Relaxed structures from a DFT study of SiMe3Cl adsorbed on bare Cu(111)

They can include metastable forms and reference structures, such as a clean host or a free molecule. Learned potentials proposed many of the starting structures, and made any amorphous part.

A slab (C3ClCu64H9Si), relaxed in r2SCAN+rVV10 with the first 32 atoms held:
78
Lattice="10.07 0 0 -5.035 8.7209 0 0 0 27" pbc="T T F"
Cu 0 1.454 5
Cu 2.518 1.454 5
Cu 5.035 1.454 5
Cu 7.553 1.454 5
Cu -1.259 3.634 5
Cu 1.259 3.634 5
Cu 3.776 3.634 5
Cu 6.294 3.634 5
Cu -2.518 5.814 5
Cu 0 5.814 5
Cu 2.518 5.814 5
Cu 5.035 5.814 5
Cu -3.776 7.994 5
Cu -1.259 7.994 5
Cu 1.259 7.994 5
Cu 3.776 7.994 5
Cu 1.259 0.727 7.056
Cu 3.776 0.727 7.056
Cu 6.294 0.727 7.056
Cu 8.811 0.727 7.056
Cu 0 2.907 7.056
Cu 2.518 2.907 7.056
Cu 5.035 2.907 7.056
Cu 7.553 2.907 7.056
Cu -1.259 5.087 7.056
Cu 1.259 5.087 7.056
Cu 3.776 5.087 7.056
Cu 6.294 5.087 7.056
Cu -2.518 7.267 7.056
Cu 0 7.267 7.056
Cu 2.518 7.267 7.056
Cu 5.035 7.267 7.056
Cu 2.479 0.021 9.091
Cu 4.997 0.022 9.094
Cu 7.516 0.023 9.097
Cu 10.034 0.02 9.093
Cu 1.221 2.211 9.115
Cu 3.74 2.202 9.095
Cu 6.257 2.203 9.097
Cu 8.773 2.202 9.096
Cu -0.03 4.377 9.114
Cu 2.472 4.377 9.113
Cu 4.999 4.383 9.093
Cu 7.515 4.383 9.093
Cu -1.299 6.563 9.09
Cu 1.221 6.564 9.092
Cu 3.742 6.563 9.092
Cu 6.256 6.563 9.094
Cu -0.056 1.47 11.115
Cu 2.48 1.468 11.115
Cu 4.991 1.48 11.129
Cu 7.502 1.481 11.131
Cu -1.321 3.66 11.119
Cu 3.744 3.66 11.118
Cu 6.247 3.662 11.131
Cu -2.567 5.842 11.124
Cu 4.991 5.842 11.125
Cu -0.052 5.855 11.11
Cu 2.475 5.854 11.11
Cu -3.822 8.02 11.127
Cu -1.306 8.023 11.125
Cu 1.211 8.027 11.125
Cu 3.73 8.023 11.127
Cu 1.212 3.666 11.201
H -0.348 6.394 13.605
H 2.71 6.43 13.601
Cl 1.224 3.368 13.821
C -0.359 6.028 14.638
C 2.729 6.073 14.638
H -1.243 5.397 14.757
H 3.633 5.474 14.766
Si 1.199 5.106 15.034
H -0.465 6.898 15.291
H 2.803 6.953 15.284
C 1.208 4.459 16.776
H 0.331 3.84 16.971
H 2.099 3.858 16.968
H 1.201 5.291 17.486

A slab (C3ClCu64H9Si), relaxed in r2SCAN+rVV10 with the first 32 atoms held:
78
Lattice="10.07 0 0 -5.035 8.7209 0 0 0 27" pbc="T T F"
Cu 0 1.454 5
Cu 2.518 1.454 5
Cu 5.035 1.454 5
Cu 7.553 1.454 5
Cu -1.259 3.634 5
Cu 1.259 3.634 5
Cu 3.776 3.634 5
Cu 6.294 3.634 5
Cu -2.518 5.814 5
Cu 0 5.814 5
Cu 2.518 5.814 5
Cu 5.035 5.814 5
Cu -3.776 7.994 5
Cu -1.259 7.994 5
Cu 1.259 7.994 5
Cu 3.776 7.994 5
Cu 1.259 0.727 7.056
Cu 3.776 0.727 7.056
Cu 6.294 0.727 7.056
Cu 8.811 0.727 7.056
Cu 0 2.907 7.056
Cu 2.518 2.907 7.056
Cu 5.035 2.907 7.056
Cu 7.553 2.907 7.056
Cu -1.259 5.087 7.056
Cu 1.259 5.087 7.056
Cu 3.776 5.087 7.056
Cu 6.294 5.087 7.056
Cu -2.518 7.267 7.056
Cu 0 7.267 7.056
Cu 2.518 7.267 7.056
Cu 5.035 7.267 7.056
Cu 2.483 0.022 9.093
Cu 4.997 0.022 9.094
Cu 7.513 0.022 9.09
Cu 10.033 0.023 9.092
Cu 1.222 2.203 9.097
Cu 3.74 2.2 9.093
Cu 6.255 2.2 9.091
Cu 8.773 2.203 9.095
Cu -0.037 4.383 9.097
Cu 2.479 4.382 9.096
Cu 4.997 4.391 9.114
Cu 7.516 4.382 9.095
Cu -1.295 6.563 9.093
Cu 1.221 6.563 9.093
Cu 3.747 6.556 9.114
Cu 6.248 6.557 9.114
Cu -0.049 1.486 11.124
Cu 2.471 1.482 11.128
Cu 4.988 1.478 11.127
Cu 7.505 1.482 11.126
Cu 3.719 3.649 11.115
Cu 6.257 3.647 11.114
Cu -1.303 3.659 11.13
Cu 1.208 3.66 11.132
Cu -2.55 5.84 11.118
Cu -0.047 5.842 11.132
Cu 2.455 5.839 11.117
Cu -3.82 8.034 11.111
Cu -1.304 8.022 11.126
Cu 1.208 8.022 11.123
Cu 3.725 8.035 11.109
Cu 4.988 5.845 11.201
H 3.187 8.397 13.595
H -3.834 8.681 13.583
Cl 5.019 5.51 13.81
C 3.208 8.02 14.624
C -3.789 8.338 14.624
H 2.385 7.31 14.734
H -2.835 7.825 14.765
Si 4.842 7.241 15.021
H 8.057 0.15 15.286
H 1.234 0.508 15.26
C 4.907 6.595 16.763
H 4.086 5.902 16.956
H 5.846 6.073 16.954
H 4.827 7.422 17.473

A slab (C3ClCu64H9Si), relaxed in r2SCAN+rVV10 with the first 32 atoms held:
78
Lattice="10.07 0 0 -5.035 8.7209 0 0 0 27" pbc="T T F"
Cu 0 1.454 5
Cu 2.518 1.454 5
Cu 5.035 1.454 5
Cu 7.553 1.454 5
Cu -1.259 3.634 5
Cu 1.259 3.634 5
Cu 3.776 3.634 5
Cu 6.294 3.634 5
Cu -2.518 5.814 5
Cu 0 5.814 5
Cu 2.518 5.814 5
Cu 5.035 5.814 5
Cu -3.776 7.994 5
Cu -1.259 7.994 5
Cu 1.259 7.994 5
Cu 3.776 7.994 5
Cu 1.259 0.727 7.056
Cu 3.776 0.727 7.056
Cu 6.294 0.727 7.056
Cu 8.811 0.727 7.056
Cu 0 2.907 7.056
Cu 2.518 2.907 7.056
Cu 5.035 2.907 7.056
Cu 7.553 2.907 7.056
Cu -1.259 5.087 7.056
Cu 1.259 5.087 7.056
Cu 3.776 5.087 7.056
Cu 6.294 5.087 7.056
Cu -2.518 7.267 7.056
Cu 0 7.267 7.056
Cu 2.518 7.267 7.056
Cu 5.035 7.267 7.056
Cu 2.48 0.022 9.098
Cu 4.998 0.021 9.095
Cu 7.514 0.022 9.094
Cu 10.032 0.022 9.096
Cu 1.22 2.203 9.095
Cu 3.738 2.201 9.092
Cu 6.257 2.213 9.115
Cu 8.774 2.201 9.095
Cu -0.037 4.385 9.091
Cu 2.478 4.385 9.089
Cu 5.006 4.379 9.112
Cu 7.508 4.38 9.114
Cu -1.294 6.563 9.094
Cu 1.221 6.565 9.094
Cu 3.737 6.564 9.092
Cu 6.257 6.564 9.095
Cu -0.045 1.48 11.13
Cu 2.466 1.482 11.127
Cu 4.979 1.474 11.117
Cu 7.513 1.472 11.121
Cu -1.289 3.66 11.113
Cu 1.211 3.662 11.127
Cu 3.714 3.66 11.107
Cu -0.045 5.843 11.127
Cu 2.467 5.845 11.12
Cu -2.558 5.858 11.116
Cu 4.981 5.858 11.113
Cu -3.825 8.027 11.131
Cu -1.306 8.023 11.131
Cu 1.212 8.022 11.129
Cu 3.728 8.024 11.13
Cu 6.242 3.663 11.2
H 3.214 4.67 13.605
H 3.963 1.695 13.677
Cl 6.546 3.862 13.813
C 3.593 4.814 14.623
C 4.285 1.801 14.719
H 4.006 5.823 14.684
H 5.078 1.073 14.901
Si 4.859 3.531 15.053
H 2.74 4.75 15.305
H 3.431 1.55 15.355
C 5.503 3.745 16.784
H 5.889 4.754 16.936
H 6.306 3.037 16.998
H 4.7 3.577 17.506

A slab (C3ClCu64H9Si), relaxed in r2SCAN+rVV10 with the first 32 atoms held:
78
Lattice="10.07 0 0 -5.035 8.7209 0 0 0 27" pbc="T T F"
Cu 0 1.454 5
Cu 2.518 1.454 5
Cu 5.035 1.454 5
Cu 7.553 1.454 5
Cu -1.259 3.634 5
Cu 1.259 3.634 5
Cu 3.776 3.634 5
Cu 6.294 3.634 5
Cu -2.518 5.814 5
Cu 0 5.814 5
Cu 2.518 5.814 5
Cu 5.035 5.814 5
Cu -3.776 7.994 5
Cu -1.259 7.994 5
Cu 1.259 7.994 5
Cu 3.776 7.994 5
Cu 1.259 0.727 7.056
Cu 3.776 0.727 7.056
Cu 6.294 0.727 7.056
Cu 8.811 0.727 7.056
Cu 0 2.907 7.056
Cu 2.518 2.907 7.056
Cu 5.035 2.907 7.056
Cu 7.553 2.907 7.056
Cu -1.259 5.087 7.056
Cu 1.259 5.087 7.056
Cu 3.776 5.087 7.056
Cu 6.294 5.087 7.056
Cu -2.518 7.267 7.056
Cu 0 7.267 7.056
Cu 2.518 7.267 7.056
Cu 5.035 7.267 7.056
Cu 2.48 0.022 9.097
Cu 4.998 0.023 9.097
Cu 7.516 0.021 9.097
Cu 10.032 0.021 9.096
Cu 1.222 2.201 9.096
Cu 3.739 2.202 9.098
Cu 6.256 2.201 9.098
Cu 8.774 2.2 9.097
Cu -0.037 4.382 9.097
Cu 2.481 4.382 9.097
Cu 4.997 4.383 9.096
Cu 7.514 4.382 9.098
Cu -1.296 6.563 9.098
Cu 1.223 6.563 9.097
Cu 3.739 6.563 9.096
Cu 6.255 6.563 9.097
Cu -0.045 1.479 11.127
Cu 2.471 1.481 11.13
Cu 4.987 1.481 11.131
Cu 7.503 1.478 11.127
Cu -1.306 3.659 11.122
Cu 1.214 3.658 11.122
Cu 3.729 3.661 11.13
Cu 6.242 3.66 11.123
Cu -2.567 5.843 11.124
Cu -0.045 5.841 11.123
Cu 2.473 5.841 11.127
Cu 4.985 5.841 11.127
Cu -3.825 8.024 11.126
Cu -1.305 8.025 11.123
Cu 1.212 8.024 11.127
Cu 3.729 8.021 11.129
H -1.51 3.211 13.509
H 0.447 5.68 13.51
H -2.645 6.143 13.495
C -1.507 3.256 14.609
C 0.404 5.666 14.61
C -2.629 6.116 14.596
H 6.466 5.755 14.931
H -2.5 7.142 14.946
H -0.712 2.596 14.963
H 7.606 2.861 14.956
H 1.229 5.043 14.961
H 0.57 6.688 14.959
Si -1.245 5.012 15.169
Cl -1.25 5.014 17.243

A slab (C3ClCu64H9Si), relaxed in rev-vdW-DF2 with the first 32 atoms held:
78
Lattice="10.204 0 0 -5.102 8.8369 0 0 0 27.3591" pbc="T T F"
Cu 0 1.473 5.066
Cu 2.551 1.473 5.066
Cu 5.102 1.473 5.066
Cu 7.653 1.473 5.066
Cu -1.276 3.682 5.066
Cu 1.276 3.682 5.066
Cu 3.826 3.682 5.066
Cu 6.378 3.682 5.066
Cu -2.551 5.891 5.066
Cu 0 5.891 5.066
Cu 2.551 5.891 5.066
Cu 5.102 5.891 5.066
Cu -3.826 8.1 5.066
Cu -1.276 8.1 5.066
Cu 1.276 8.1 5.066
Cu 3.826 8.1 5.066
Cu 1.276 0.737 7.15
Cu 3.826 0.737 7.15
Cu 6.378 0.737 7.15
Cu 8.928 0.737 7.15
Cu 0 2.946 7.15
Cu 2.551 2.946 7.15
Cu 5.102 2.946 7.15
Cu 7.653 2.946 7.15
Cu -1.276 5.155 7.15
Cu 1.276 5.155 7.15
Cu 3.826 5.155 7.15
Cu 6.378 5.155 7.15
Cu -2.551 7.364 7.15
Cu 0 7.364 7.15
Cu 2.552 7.364 7.15
Cu 5.102 7.364 7.15
Cu 2.516 0.018 9.211
Cu 5.067 0.02 9.214
Cu 7.619 0.02 9.216
Cu 10.171 0.018 9.212
Cu 1.241 2.236 9.23
Cu 3.794 2.228 9.214
Cu 6.344 2.229 9.216
Cu 8.894 2.228 9.214
Cu -0.028 4.432 9.229
Cu 2.51 4.433 9.229
Cu 5.069 4.438 9.212
Cu 7.618 4.439 9.212
Cu -1.312 6.647 9.209
Cu 1.242 6.649 9.21
Cu 3.795 6.648 9.211
Cu 6.343 6.647 9.213
Cu -0.049 1.486 11.264
Cu 2.518 1.485 11.264
Cu 5.064 1.495 11.279
Cu 7.609 1.496 11.28
Cu -1.329 3.704 11.268
Cu 1.234 3.709 11.335
Cu 3.797 3.704 11.268
Cu 6.336 3.706 11.28
Cu -2.594 5.915 11.273
Cu -0.045 5.926 11.258
Cu 2.513 5.924 11.257
Cu 5.063 5.915 11.275
Cu -3.867 8.122 11.276
Cu -1.317 8.124 11.275
Cu 1.233 8.127 11.274
Cu 3.785 8.124 11.276
H -0.404 6.328 13.846
H 2.692 6.437 13.835
Cl 1.25 3.352 14.072
C -0.392 5.989 14.896
C 2.712 6.099 14.886
H 3.634 5.518 15.035
H -1.269 5.345 15.052
Si 1.195 5.095 15.292
H -0.498 6.882 15.534
H 2.758 6.997 15.523
C 1.224 4.452 17.047
H 0.355 3.809 17.248
H 2.136 3.869 17.239
H 1.199 5.294 17.757

A slab (C3ClCu64H9Si), relaxed in vdW-DF2 with the first 32 atoms held:
78
Lattice="10.6168 0 0 -5.3084 9.1944 0 0 0 28.4661" pbc="T T F"
Cu 0 1.533 5.271
Cu 2.655 1.533 5.271
Cu 5.308 1.533 5.271
Cu 7.963 1.533 5.271
Cu -1.327 3.831 5.271
Cu 1.327 3.831 5.271
Cu 3.981 3.831 5.271
Cu 6.636 3.831 5.271
Cu -2.655 6.13 5.271
Cu 0 6.13 5.271
Cu 2.655 6.13 5.271
Cu 5.308 6.13 5.271
Cu -3.981 8.428 5.271
Cu -1.327 8.428 5.271
Cu 1.327 8.428 5.271
Cu 3.981 8.428 5.271
Cu 1.327 0.766 7.439
Cu 3.981 0.766 7.439
Cu 6.636 0.766 7.439
Cu 9.289 0.766 7.439
Cu 0 3.065 7.439
Cu 2.655 3.065 7.439
Cu 5.308 3.065 7.439
Cu 7.963 3.065 7.439
Cu -1.327 5.363 7.439
Cu 1.327 5.363 7.439
Cu 3.981 5.363 7.439
Cu 6.636 5.363 7.439
Cu -2.655 7.662 7.439
Cu 0 7.662 7.439
Cu 2.655 7.662 7.439
Cu 5.308 7.662 7.439
Cu 2.63 0.013 9.586
Cu 5.284 0.014 9.587
Cu 7.939 0.014 9.587
Cu 10.594 0.012 9.585
Cu 1.303 2.314 9.595
Cu 3.958 2.311 9.587
Cu 6.612 2.312 9.589
Cu 9.265 2.312 9.588
Cu -0.022 4.607 9.592
Cu 2.628 4.607 9.593
Cu 5.286 4.61 9.586
Cu 7.938 4.611 9.586
Cu -1.353 6.91 9.583
Cu 1.304 6.911 9.582
Cu 3.96 6.91 9.584
Cu 6.612 6.909 9.587
Cu -0.029 1.538 11.733
Cu 2.634 1.54 11.738
Cu 5.285 1.545 11.746
Cu 7.936 1.545 11.745
Cu -1.359 3.844 11.736
Cu 3.962 3.843 11.737
Cu 6.611 3.845 11.746
Cu -2.679 6.143 11.742
Cu -0.026 6.15 11.724
Cu 2.632 6.147 11.727
Cu 5.286 6.142 11.741
Cu -4.005 8.44 11.744
Cu -1.352 8.442 11.741
Cu 1.303 8.443 11.74
Cu 3.957 8.441 11.742
Cu 1.303 3.845 11.76
H 2.952 6.25 14.533
H -0.157 6.619 14.524
Cl 1.041 3.454 15.029
C 2.92 6.028 15.604
C -0.178 6.402 15.596
H 3.741 5.342 15.828
H -1.14 5.936 15.825
Si 1.259 5.294 16.093
H 3.098 6.963 16.144
H -0.125 7.357 16.13
C 1.2 4.858 17.924
H 2.005 4.17 18.192
H 0.25 4.387 18.187
H 1.31 5.762 18.532
